Relaxed surfaces of CoPdSn2Te2 (P21/c)

Miller indices refer to the conventional cell with roughly a = 6.5 Å, b = 6.6 Å, c = 12.2 Å, beta = 90.2°. A slab's termination, or an adsorbate's site, needn't be the most stable one. Unless it was free, the lattice is the bulk crystal's, which may come from another functional.

A (001) slab (4 Co, 4 Pd, 8 Sn and 8 Te atoms), relaxed in RPBE:
24
Lattice="6.6166 0 0 0 6.6849 0 0 0 25.1622" pbc="T T F"
Te 2.404 3.154 7.411
Te 0.848 6.346 7.365
Pd 3.271 0.723 8.172
Co 0.201 4.078 8.293
Sn 4.448 5.034 8.48
Sn 5.729 1.783 8.587
Sn 2.242 1.665 10.44
Sn 1.093 4.955 10.418
Co 6.597 2.649 11
Pd 3.471 5.997 11.019
Te 4.282 3.48 11.588
Te 5.948 0.254 11.765
Te 0.818 3.596 13.397
Te 2.484 0.137 13.575
Pd 3.295 2.655 14.143
Co 0.169 5.992 14.162
Sn 5.673 1.612 14.745
Sn 4.523 5.007 14.723
Sn 1.037 5.126 16.575
Sn 2.318 1.692 16.682
Co 6.565 0.735 16.869
Pd 3.495 4.066 16.99
Te 5.917 3.003 17.797
Te 4.362 6.497 17.751

A (001) slab with F added as an adsorbate (4 Co, 1 F, 4 Pd, 8 Sn and 8 Te atoms), relaxed in RPBE with the first 16 atoms held:
25
Lattice="6.6166 0 0 0 6.6849 0 0 0 25.1622" pbc="T T F"
Te 0.848 6.346 6.115
Te 2.404 3.154 6.161
Pd 3.271 0.723 6.922
Co 0.201 4.078 7.043
Sn 4.448 5.034 7.23
Sn 5.729 1.783 7.337
Sn 2.242 1.665 9.19
Sn 1.093 4.955 9.168
Co 6.597 2.649 9.75
Pd 3.471 5.997 9.769
Te 4.282 3.48 10.338
Te 5.948 0.254 10.515
Te 0.818 3.596 12.147
Te 2.484 0.137 12.325
Pd 3.295 2.655 12.893
Co 0.169 5.992 12.912
Sn 5.669 1.625 13.524
Sn 4.528 5.023 13.492
Sn 2.278 1.65 15.34
Sn 1.034 4.975 15.409
Co 6.53 0.684 15.607
Pd 3.523 3.984 15.722
Te 4.241 6.48 16.456
Te 5.884 2.931 16.655
F 0.815 6.216 17.178

A (001) slab with F added as an adsorbate (4 Co, 1 F, 4 Pd, 8 Sn and 8 Te atoms), relaxed in RPBE with the first 16 atoms held:
25
Lattice="6.6166 0 0 0 6.6849 0 0 0 25.1622" pbc="T T F"
Te 0.848 6.346 6.115
Te 2.404 3.154 6.161
Pd 3.271 0.723 6.922
Co 0.201 4.078 7.043
Sn 4.448 5.034 7.23
Sn 5.729 1.783 7.337
Sn 2.242 1.665 9.19
Sn 1.093 4.955 9.168
Co 6.597 2.649 9.75
Pd 3.471 5.997 9.769
Te 4.282 3.48 10.338
Te 5.948 0.254 10.515
Te 0.818 3.596 12.147
Te 2.484 0.137 12.325
Pd 3.295 2.655 12.893
Co 0.169 5.992 12.912
Sn 4.52 5.025 13.441
Sn 5.675 1.616 13.495
Sn 1.068 5.095 15.251
Co 6.539 0.663 15.611
Pd 3.549 4.038 15.64
Sn 2.324 1.574 15.656
Te 5.987 2.979 16.466
Te 4.419 6.41 16.606
F 2.516 2.643 17.449
